Relaxed point defects in ScTe (P63/mmc)

Each is one defect in a periodic cell, named by the atoms that it adds and removes. Nearby atoms may have rearranged, and its site needn't be the most stable one. Unless it was free, the lattice is the bulk crystal's, which may come from another functional.

One Sc vacancy (Sc23Te24), relaxed in r2SCAN+rVV10:
47
Lattice="8.2317 0 -6.9021 -4.1159 7.1289 -6.9021 4.1159 7.1289 6.9021" pbc="T T T"
Sc 4.116 7.129 -10.393
Te 4.115 4.767 -8.631
Te 2.071 8.31 -8.631
Te 6.161 8.309 -8.631
Sc 2.058 3.564 -6.902
Sc 6.174 3.585 -6.903
Sc 0.018 7.119 -6.903
Sc 4.116 7.129 -6.884
Sc 6.156 10.683 -6.903
Te 4.123 2.385 -5.181
Te 8.245 2.351 -5.209
Te -2.086 5.942 -5.209
Te 2.059 5.927 -5.162
Te 6.186 5.948 -5.162
Te 0.004 9.495 -5.181
Te 4.103 9.512 -5.162
Te 8.221 9.507 -5.181
Te 6.189 13.093 -5.209
Sc 4.116 0 -3.451
Sc 6.214 3.549 -3.472
Sc -2.058 3.564 -3.451
Sc -0.034 7.102 -3.472
Sc 4.116 7.129 -3.451
Sc 6.167 10.736 -3.472
Sc 2.065 3.522 -3.43
Sc 8.266 7.156 -3.43
Sc 2.017 10.709 -3.43
Te 2.043 1.164 -1.693
Te 4.128 4.746 -1.74
Te 0.011 4.751 -1.721
Te 8.228 4.763 -1.721
Te 2.046 8.309 -1.74
Te 6.173 8.331 -1.74
Te 10.318 8.316 -1.693
Te -0.013 11.907 -1.693
Te 4.109 11.873 -1.721
Sc 2.076 3.575 0
Sc 6.174 3.564 0
Sc 0 7.129 0
Sc 4.116 7.129 -0.018
Sc 8.214 7.139 0
Sc 2.058 10.672 0
Te 2.07 5.949 1.729
Te 6.161 5.947 1.729
Te 4.117 9.491 1.729
Sc 2.058 3.564 3.451
Sc 4.116 7.129 3.491
